Relaxed structures from a DFT study of S at the Σ27 (115)[1-10] symmetric tilt grain boundary in fcc Cu

They can include metastable forms and reference structures, such as a clean host or a free molecule. Learned potentials proposed many of the starting structures, and made any amorphous part.

A slab (216 Cu and 1 S atoms), relaxed in r2SCAN with the first 30 atoms held:
217
Lattice="7.5851 0 0 0 13.1378 0 0 0 37.52" pbc="T T F"
Cu 1.266 6.223 17.369
Cu 3.794 6.223 17.369
Cu 6.323 6.223 17.369
Cu 1.266 12.188 17.697
Cu 3.794 12.188 17.697
Cu 6.323 12.188 17.697
Cu 0.002 4.132 17.846
Cu 2.53 4.132 17.846
Cu 5.058 4.132 17.846
Cu 1.266 9.626 17.923
Cu 3.794 9.626 17.923
Cu 6.323 9.626 17.923
Cu 0.002 1.092 18.563
Cu 2.53 1.092 18.563
Cu 5.058 1.092 18.563
Cu 0.002 7.661 18.952
Cu 2.53 7.661 18.952
Cu 5.058 7.661 18.952
Cu 1.266 3.057 19.593
Cu 3.794 3.057 19.593
Cu 6.323 3.057 19.593
Cu 0.002 10.701 19.669
Cu 2.53 10.701 19.669
Cu 5.058 10.701 19.669
Cu 1.266 5.619 19.819
Cu 3.794 5.619 19.819
Cu 6.323 5.619 19.819
Cu 1.266 12.792 20.146
Cu 3.794 12.792 20.146
Cu 6.323 12.792 20.146
Cu 2.511 5.337 6.495
Cu 5.04 5.337 6.494
Cu 7.568 5.337 6.495
Cu 1.25 9.744 7.046
Cu 3.779 9.745 7.047
Cu 6.307 9.745 7.046
Cu 2.514 2.808 7.16
Cu 5.042 2.808 7.16
Cu 7.57 2.808 7.16
Cu 1.254 0.56 7.466
Cu 3.783 0.56 7.465
Cu 6.311 0.56 7.465
Cu 1.249 7.219 7.538
Cu 3.777 7.22 7.537
Cu 6.305 7.22 7.537
Cu 2.513 11.552 8.2
Cu 5.042 11.552 8.202
Cu 7.571 11.552 8.2
Cu 1.248 4.644 8.418
Cu 3.777 4.644 8.418
Cu 6.305 4.644 8.418
Cu 2.515 8.922 8.934
Cu 5.044 8.923 8.934
Cu 7.572 8.922 8.934
Cu 1.247 2.262 9.215
Cu 3.776 2.262 9.215
Cu 6.304 2.262 9.215
Cu 2.515 6.475 9.624
Cu 5.043 6.475 9.625
Cu 7.571 6.475 9.624
Cu 1.249 13.014 9.818
Cu 3.778 13.014 9.817
Cu 6.306 13.014 9.817
Cu 1.255 10.634 10.334
Cu 3.783 10.634 10.333
Cu 6.312 10.634 10.333
Cu 2.514 4.001 10.491
Cu 5.043 4.001 10.491
Cu 7.572 4.002 10.491
Cu 1.255 8.225 10.974
Cu 3.783 8.225 10.974
Cu 6.311 8.225 10.974
Cu 2.516 1.518 11.254
Cu 5.045 1.518 11.253
Cu 7.573 1.518 11.254
Cu 1.257 5.776 11.68
Cu 3.785 5.775 11.681
Cu 6.314 5.775 11.681
Cu 2.52 12.275 11.888
Cu 5.049 12.275 11.887
Cu 7.577 12.275 11.888
Cu 2.525 9.915 12.443
Cu 5.053 9.915 12.442
Cu 7.582 9.915 12.443
Cu 1.258 3.222 12.522
Cu 3.787 3.222 12.522
Cu 6.315 3.222 12.522
Cu 2.526 7.496 12.996
Cu 5.055 7.496 12.997
Cu 7.583 7.496 12.996
Cu 1.256 0.789 13.369
Cu 3.785 0.789 13.367
Cu 6.313 0.789 13.367
Cu 0 4.985 13.67
Cu 2.527 4.985 13.67
Cu 5.056 4.985 13.671
Cu 1.262 11.583 14.012
Cu 3.791 11.583 14.011
Cu 6.319 11.583 14.011
Cu 1.266 9.149 14.482
Cu 3.795 9.148 14.482
Cu 6.323 9.149 14.482
Cu 2.526 2.527 14.6
Cu 5.054 2.526 14.599
Cu 7.582 2.527 14.6
Cu 1.268 6.678 14.953
Cu 3.796 6.678 14.954
Cu 6.325 6.678 14.954
Cu 2.524 0.13 15.626
Cu 5.052 0.13 15.627
Cu 7.58 0.13 15.626
Cu 1.264 4.364 15.724
Cu 3.793 4.364 15.723
Cu 6.321 4.364 15.723
Cu 0 10.746 16.03
Cu 2.529 10.746 16.029
Cu 5.057 10.745 16.03
Cu 0.006 8.187 16.425
Cu 2.534 8.187 16.425
Cu 5.062 8.187 16.424
Cu 1.263 2.1 16.736
Cu 3.791 2.1 16.736
Cu 6.319 2.101 16.737
Cu 1.263 8.668 20.777
Cu 3.792 8.667 20.779
Cu 6.319 8.667 20.779
Cu 0.004 1.62 21.093
Cu 2.537 1.619 21.092
Cu 5.063 1.618 21.091
Cu 0.002 4.176 21.486
Cu 2.528 4.177 21.487
Cu 5.058 4.177 21.489
Cu 1.265 10.932 21.789
Cu 3.794 10.929 21.791
Cu 6.321 10.93 21.79
Cu 2.522 6.698 21.891
Cu 5.051 6.698 21.895
Cu 7.581 6.698 21.89
Cu 1.268 0.111 22.562
Cu 3.798 0.107 22.56
Cu 6.325 0.107 22.559
Cu 2.525 9.094 22.914
Cu 5.054 9.091 22.919
Cu 7.583 9.094 22.914
Cu 1.267 2.578 23.032
Cu 3.798 2.581 23.038
Cu 6.321 2.582 23.038
Cu 1.262 5.015 23.507
Cu 3.789 5.014 23.506
Cu 6.321 5.014 23.506
Cu 2.528 11.552 23.84
Cu 5.057 11.55 23.841
Cu 7.584 11.552 23.84
Cu 1.256 7.358 24.153
Cu 3.782 7.357 24.152
Cu 6.316 7.357 24.154
Cu 2.531 0.927 24.517
Cu 5.056 0.925 24.513
Cu 7.579 0.927 24.517
Cu 1.258 9.79 24.992
Cu 3.786 9.79 24.992
Cu 6.316 9.79 24.992
Cu -0.001 3.347 25.07
Cu 2.523 3.347 25.07
Cu 5.054 3.35 25.089
Cu 2.517 5.706 25.633
Cu 5.048 5.706 25.624
Cu 7.58 5.706 25.635
Cu 1.258 12.343 25.826
Cu 3.788 12.34 25.828
Cu 6.313 12.341 25.829
Cu 2.513 8.089 26.269
Cu 5.045 8.087 26.262
Cu 7.577 8.089 26.269
Cu 1.256 1.655 26.528
Cu 3.786 1.66 26.538
Cu 6.311 1.66 26.538
Cu 2.511 10.568 27.023
Cu 5.045 10.568 27.027
Cu 7.578 10.567 27.024
Cu 1.254 4.064 27.195
Cu 3.764 4.07 27.195
Cu 6.329 4.07 27.195
Cu 1.248 6.449 27.715
Cu 3.773 6.449 27.697
Cu 6.308 6.45 27.698
Cu 2.516 13.038 27.873
Cu 7.571 13.039 27.873
Cu 5.044 13.05 27.88
Cu 1.25 8.817 28.329
Cu 3.773 8.838 28.301
Cu 6.311 8.838 28.302
Cu 2.508 2.338 28.58
Cu 7.581 2.337 28.579
Cu 5.045 2.359 28.574
Cu 1.249 11.228 29.091
Cu 3.777 11.229 29.092
Cu 6.306 11.229 29.091
Cu 2.567 4.962 29.329
Cu 5.041 4.957 29.28
Cu 7.516 4.958 29.322
Cu 1.25 0.64 29.977
Cu 3.775 0.638 29.97
Cu 6.309 0.639 29.972
Cu 3.808 7.159 30.043
Cu 6.286 7.16 30.045
Cu 1.253 7.184 30.148
Cu 2.519 9.405 30.356
Cu 5.043 9.4 30.355
Cu 7.568 9.405 30.357
Cu 3.805 3.113 30.485
Cu 6.283 3.117 30.485
Cu 1.252 3.057 30.554
Cu 2.512 11.901 31.027
Cu 5.04 11.902 31.024
Cu 7.569 11.901 31.026
S 1.239 5.2 31.222

A slab (215 Cu and 1 S atoms), relaxed in r2SCAN with the first 30 atoms held:
216
Lattice="7.5851 0 0 0 13.1378 0 0 0 37.52" pbc="T T F"
Cu 1.266 6.223 17.369
Cu 3.794 6.223 17.369
Cu 6.323 6.223 17.369
Cu 1.266 12.188 17.697
Cu 3.794 12.188 17.697
Cu 6.323 12.188 17.697
Cu 0.002 4.132 17.846
Cu 2.53 4.132 17.846
Cu 5.058 4.132 17.846
Cu 1.266 9.626 17.923
Cu 3.794 9.626 17.923
Cu 6.323 9.626 17.923
Cu 0.002 1.092 18.563
Cu 2.53 1.092 18.563
Cu 5.058 1.092 18.563
Cu 0.002 7.661 18.952
Cu 2.53 7.661 18.952
Cu 5.058 7.661 18.952
Cu 1.266 3.057 19.593
Cu 3.794 3.057 19.593
Cu 6.323 3.057 19.593
Cu 0.002 10.701 19.669
Cu 2.53 10.701 19.669
Cu 5.058 10.701 19.669
Cu 1.266 5.619 19.819
Cu 3.794 5.619 19.819
Cu 6.323 5.619 19.819
Cu 1.266 12.792 20.146
Cu 3.794 12.792 20.146
Cu 6.323 12.792 20.146
Cu 2.512 5.334 6.495
Cu 5.041 5.334 6.495
Cu 7.569 5.334 6.495
Cu 1.251 9.742 7.046
Cu 3.78 9.742 7.046
Cu 6.308 9.742 7.046
Cu 2.514 2.805 7.16
Cu 5.043 2.805 7.16
Cu 7.571 2.804 7.16
Cu 1.255 0.557 7.465
Cu 3.784 0.557 7.465
Cu 6.312 0.556 7.465
Cu 1.25 7.217 7.538
Cu 3.778 7.217 7.537
Cu 6.306 7.217 7.537
Cu 2.514 11.549 8.201
Cu 5.043 11.549 8.201
Cu 7.571 11.549 8.201
Cu 1.249 4.641 8.418
Cu 3.777 4.641 8.418
Cu 6.306 4.641 8.418
Cu 2.516 8.92 8.934
Cu 5.045 8.92 8.934
Cu 7.573 8.92 8.934
Cu 1.248 2.26 9.214
Cu 3.776 2.259 9.214
Cu 6.305 2.259 9.214
Cu 2.516 6.472 9.624
Cu 5.044 6.472 9.624
Cu 7.572 6.472 9.624
Cu 1.25 13.011 9.817
Cu 3.779 13.011 9.817
Cu 6.307 13.011 9.817
Cu 1.256 10.631 10.333
Cu 3.785 10.631 10.333
Cu 6.312 10.631 10.333
Cu 2.516 3.999 10.49
Cu 5.044 3.999 10.49
Cu 7.572 3.999 10.49
Cu 1.256 8.222 10.973
Cu 3.784 8.222 10.973
Cu 6.312 8.222 10.973
Cu 2.517 1.516 11.253
Cu 5.045 1.516 11.253
Cu 7.574 1.516 11.253
Cu 1.258 5.773 11.68
Cu 3.786 5.773 11.681
Cu 6.314 5.773 11.68
Cu 2.521 12.273 11.887
Cu 5.049 12.273 11.887
Cu 7.578 12.273 11.887
Cu 2.526 9.913 12.442
Cu 5.054 9.913 12.443
Cu 7.583 9.913 12.442
Cu 1.259 3.221 12.521
Cu 3.787 3.221 12.522
Cu 6.316 3.221 12.521
Cu 2.527 7.494 12.996
Cu 5.055 7.494 12.996
Cu 7.584 7.494 12.996
Cu 1.257 0.787 13.367
Cu 3.785 0.788 13.368
Cu 6.314 0.787 13.367
Cu 0 4.984 13.671
Cu 2.528 4.984 13.671
Cu 5.057 4.984 13.67
Cu 1.264 11.582 14.011
Cu 3.792 11.582 14.011
Cu 6.32 11.582 14.011
Cu 1.267 9.147 14.481
Cu 3.795 9.147 14.482
Cu 6.324 9.147 14.482
Cu 2.526 2.525 14.6
Cu 5.055 2.526 14.599
Cu 7.583 2.526 14.599
Cu 1.268 6.678 14.953
Cu 3.797 6.677 14.954
Cu 6.325 6.678 14.953
Cu 2.524 0.129 15.626
Cu 5.053 0.129 15.625
Cu 7.581 0.129 15.624
Cu 1.265 4.363 15.724
Cu 3.794 4.363 15.723
Cu 6.322 4.363 15.723
Cu 0.001 10.745 16.029
Cu 2.53 10.745 16.029
Cu 5.058 10.745 16.03
Cu 0.006 8.187 16.425
Cu 2.534 8.187 16.425
Cu 5.063 8.187 16.425
Cu 1.263 2.1 16.737
Cu 3.792 2.099 16.736
Cu 6.32 2.099 16.737
Cu 1.263 8.66 20.786
Cu 3.791 8.661 20.786
Cu 6.32 8.66 20.786
Cu 0.007 1.615 21.087
Cu 2.534 1.616 21.09
Cu 5.063 1.615 21.088
Cu 0 4.183 21.492
Cu 2.529 4.183 21.489
Cu 5.058 4.183 21.487
Cu 1.267 10.921 21.786
Cu 3.795 10.922 21.787
Cu 6.323 10.921 21.787
Cu 2.523 6.702 21.906
Cu 5.052 6.705 21.911
Cu 7.582 6.702 21.905
Cu 1.268 0.095 22.554
Cu 3.797 0.098 22.555
Cu 6.326 0.098 22.554
Cu 2.528 9.091 22.93
Cu 5.056 9.092 22.932
Cu 7.584 9.091 22.932
Cu 1.264 2.579 23.019
Cu 3.796 2.578 23.022
Cu 6.323 2.578 23.018
Cu 1.263 5.033 23.513
Cu 3.792 5.032 23.506
Cu 6.317 5.033 23.513
Cu 0 11.532 23.837
Cu 2.529 11.533 23.836
Cu 5.058 11.534 23.837
Cu 1.258 7.374 24.194
Cu 3.784 7.373 24.194
Cu 6.316 7.372 24.193
Cu 2.525 0.915 24.498
Cu 5.057 0.91 24.503
Cu 7.583 0.914 24.501
Cu 2.523 3.354 25.034
Cu 5.056 3.353 25.033
Cu 7.58 3.359 25.038
Cu 1.26 9.783 25.025
Cu 3.787 9.783 25.029
Cu 6.316 9.783 25.03
Cu 2.524 5.726 25.65
Cu 5.041 5.729 25.657
Cu 7.579 5.731 25.655
Cu 1.259 12.317 25.82
Cu 3.785 12.319 25.819
Cu 6.318 12.317 25.822
Cu 5.045 8.096 26.341
Cu 2.518 8.096 26.351
Cu 7.577 8.097 26.352
Cu 1.255 1.66 26.496
Cu 3.785 1.65 26.496
Cu 6.313 1.661 26.498
Cu 1.251 4.063 27.115
Cu 3.786 4.054 27.101
Cu 6.309 4.07 27.118
Cu 2.519 10.559 27.074
Cu 5.044 10.567 27.067
Cu 7.58 10.558 27.075
Cu 1.244 6.44 27.776
Cu 3.764 6.436 27.796
Cu 6.324 6.44 27.773
Cu 2.513 13.065 27.84
Cu 5.05 13.055 27.847
Cu 7.575 13.064 27.843
Cu 1.248 8.845 28.422
Cu 6.323 8.841 28.407
Cu 3.769 8.857 28.426
Cu 2.518 2.346 28.532
Cu 5.043 2.354 28.53
Cu 7.57 2.355 28.534
Cu 1.253 11.291 29.118
Cu 3.764 11.311 29.111
Cu 6.332 11.285 29.114
Cu 2.515 4.779 29.195
Cu 5.04 4.808 29.211
Cu 7.569 4.821 29.203
Cu 5.058 7.217 29.748
Cu 2.502 7.145 29.843
Cu 1.243 0.677 29.928
Cu 3.789 0.677 29.924
Cu 6.301 0.668 29.931
Cu 5.058 9.619 30.392
Cu 1.246 3.099 30.475
Cu 3.78 3.094 30.48
Cu 6.308 3.103 30.474
Cu 7.526 9.55 30.482
Cu 2.588 9.661 30.54
Cu 5.039 12.005 31.055
Cu 7.57 12.024 31.057
Cu 2.514 12.071 31.064
S 1.307 8.108 31.418

A slab (216 Cu atoms), relaxed in r2SCAN with the first 30 atoms held:
216
Lattice="7.5851 0 0 0 13.1378 0 0 0 37.52" pbc="T T F"
Cu 1.266 6.223 17.369
Cu 3.794 6.223 17.369
Cu 6.323 6.223 17.369
Cu 1.266 12.188 17.697
Cu 3.794 12.188 17.697
Cu 6.323 12.188 17.697
Cu 0.002 4.132 17.846
Cu 2.53 4.132 17.846
Cu 5.058 4.132 17.846
Cu 1.266 9.626 17.923
Cu 3.794 9.626 17.923
Cu 6.323 9.626 17.923
Cu 0.002 1.092 18.563
Cu 2.53 1.092 18.563
Cu 5.058 1.092 18.563
Cu 0.002 7.661 18.952
Cu 2.53 7.661 18.952
Cu 5.058 7.661 18.952
Cu 1.266 3.057 19.593
Cu 3.794 3.057 19.593
Cu 6.323 3.057 19.593
Cu 0.002 10.701 19.669
Cu 2.53 10.701 19.669
Cu 5.058 10.701 19.669
Cu 1.266 5.619 19.819
Cu 3.794 5.619 19.819
Cu 6.323 5.619 19.819
Cu 1.266 12.792 20.146
Cu 3.794 12.792 20.146
Cu 6.323 12.792 20.146
Cu 2.512 5.335 6.496
Cu 5.04 5.335 6.496
Cu 7.569 5.335 6.496
Cu 1.251 9.743 7.046
Cu 3.78 9.743 7.046
Cu 6.308 9.743 7.046
Cu 2.514 2.805 7.161
Cu 5.043 2.805 7.161
Cu 7.571 2.805 7.161
Cu 1.255 0.557 7.466
Cu 3.784 0.557 7.466
Cu 6.312 0.557 7.466
Cu 1.25 7.218 7.538
Cu 3.778 7.218 7.538
Cu 6.306 7.218 7.538
Cu 2.515 11.55 8.202
Cu 5.043 11.55 8.202
Cu 7.572 11.55 8.202
Cu 1.249 4.642 8.419
Cu 3.777 4.642 8.419
Cu 6.305 4.642 8.419
Cu 2.516 8.921 8.934
Cu 5.045 8.921 8.934
Cu 7.573 8.921 8.934
Cu 1.248 2.26 9.215
Cu 3.777 2.26 9.215
Cu 6.305 2.26 9.215
Cu 2.515 6.473 9.624
Cu 5.044 6.473 9.624
Cu 7.572 6.473 9.624
Cu 1.251 13.012 9.818
Cu 3.779 13.012 9.818
Cu 6.308 13.012 9.818
Cu 1.256 10.632 10.334
Cu 3.785 10.632 10.334
Cu 6.313 10.632 10.334
Cu 2.515 3.999 10.491
Cu 5.044 3.999 10.491
Cu 7.572 3.999 10.491
Cu 1.256 8.223 10.973
Cu 3.784 8.223 10.973
Cu 6.312 8.223 10.973
Cu 2.518 1.516 11.254
Cu 5.046 1.516 11.254
Cu 7.574 1.516 11.254
Cu 1.257 5.774 11.68
Cu 3.786 5.774 11.68
Cu 6.314 5.774 11.68
Cu 2.522 12.273 11.887
Cu 5.05 12.273 11.887
Cu 7.578 12.273 11.887
Cu 2.526 9.913 12.442
Cu 5.054 9.913 12.442
Cu 7.583 9.913 12.442
Cu 1.259 3.221 12.522
Cu 3.787 3.221 12.522
Cu 6.316 3.221 12.522
Cu 2.527 7.495 12.996
Cu 5.055 7.495 12.996
Cu 7.583 7.495 12.996
Cu 1.257 0.788 13.368
Cu 3.786 0.788 13.368
Cu 6.314 0.788 13.368
Cu 0 4.984 13.67
Cu 2.528 4.984 13.67
Cu 5.057 4.984 13.67
Cu 1.263 11.582 14.011
Cu 3.792 11.582 14.011
Cu 6.32 11.582 14.011
Cu 1.267 9.147 14.482
Cu 3.795 9.147 14.482
Cu 6.323 9.147 14.482
Cu 2.526 2.526 14.6
Cu 5.055 2.526 14.6
Cu 7.583 2.526 14.6
Cu 1.268 6.678 14.953
Cu 3.797 6.678 14.953
Cu 6.325 6.678 14.953
Cu 2.524 0.129 15.626
Cu 5.052 0.129 15.626
Cu 7.581 0.129 15.626
Cu 1.265 4.363 15.724
Cu 3.793 4.363 15.724
Cu 6.322 4.363 15.724
Cu 0.001 10.745 16.03
Cu 2.53 10.745 16.03
Cu 5.058 10.745 16.03
Cu 0.006 8.187 16.425
Cu 2.534 8.187 16.425
Cu 5.063 8.187 16.425
Cu 1.263 2.1 16.737
Cu 3.791 2.1 16.737
Cu 6.32 2.1 16.737
Cu 1.264 8.661 20.785
Cu 3.792 8.661 20.785
Cu 6.32 8.661 20.785
Cu 0.006 1.615 21.088
Cu 2.534 1.615 21.088
Cu 5.063 1.615 21.088
Cu 0.002 4.183 21.49
Cu 2.53 4.183 21.49
Cu 5.058 4.183 21.489
Cu 1.267 10.921 21.787
Cu 3.795 10.921 21.787
Cu 6.323 10.921 21.786
Cu 2.526 6.702 21.907
Cu 5.054 6.702 21.907
Cu 7.583 6.702 21.907
Cu 1.269 0.097 22.555
Cu 3.798 0.097 22.555
Cu 6.326 0.097 22.555
Cu 0 9.091 22.931
Cu 2.529 9.091 22.931
Cu 5.057 9.091 22.931
Cu 1.267 2.579 23.02
Cu 3.795 2.579 23.02
Cu 6.324 2.579 23.02
Cu 1.264 5.03 23.512
Cu 3.793 5.03 23.512
Cu 6.321 5.03 23.512
Cu 0.001 11.534 23.837
Cu 2.529 11.534 23.837
Cu 5.058 11.534 23.837
Cu 1.26 7.37 24.191
Cu 3.789 7.37 24.191
Cu 6.317 7.37 24.191
Cu -0.001 0.917 24.501
Cu 2.528 0.917 24.501
Cu 5.056 0.917 24.501
Cu 2.527 3.356 25.038
Cu 5.056 3.356 25.038
Cu 7.584 3.356 25.038
Cu 1.26 9.784 25.026
Cu 3.788 9.784 25.026
Cu 6.317 9.784 25.026
Cu 2.524 5.725 25.657
Cu 5.053 5.725 25.657
Cu 7.581 5.725 25.657
Cu 1.258 12.323 25.817
Cu 3.787 12.323 25.817
Cu 6.315 12.323 25.817
Cu 2.52 8.095 26.338
Cu 5.048 8.095 26.338
Cu 7.576 8.095 26.338
Cu 1.257 1.659 26.501
Cu 3.785 1.659 26.501
Cu 6.314 1.659 26.501
Cu 1.259 4.056 27.124
Cu 3.787 4.056 27.124
Cu 6.315 4.056 27.124
Cu 2.517 10.566 27.064
Cu 5.045 10.566 27.064
Cu 7.574 10.566 27.064
Cu 1.256 6.425 27.774
Cu 3.784 6.425 27.774
Cu 6.312 6.425 27.774
Cu 2.516 13.067 27.843
Cu 5.044 13.067 27.843
Cu 7.573 13.067 27.843
Cu 1.25 8.858 28.413
Cu 3.779 8.858 28.413
Cu 6.307 8.858 28.413
Cu 2.519 2.348 28.544
Cu 5.047 2.348 28.544
Cu 7.575 2.348 28.544
Cu 1.249 11.312 29.107
Cu 3.777 11.312 29.107
Cu 6.305 11.312 29.107
Cu 2.52 4.802 29.239
Cu 5.048 4.802 29.239
Cu 7.576 4.801 29.239
Cu 2.516 7.209 29.785
Cu 5.044 7.209 29.785
Cu 7.572 7.208 29.785
Cu 1.249 0.658 29.94
Cu 3.778 0.658 29.94
Cu 6.306 0.658 29.939
Cu 2.511 9.604 30.423
Cu 5.04 9.604 30.423
Cu 7.568 9.604 30.423
Cu 1.256 3.082 30.493
Cu 3.784 3.082 30.493
Cu 6.312 3.082 30.493
Cu 2.513 12 31.071
Cu 5.041 12 31.071
Cu 7.569 12.001 31.071
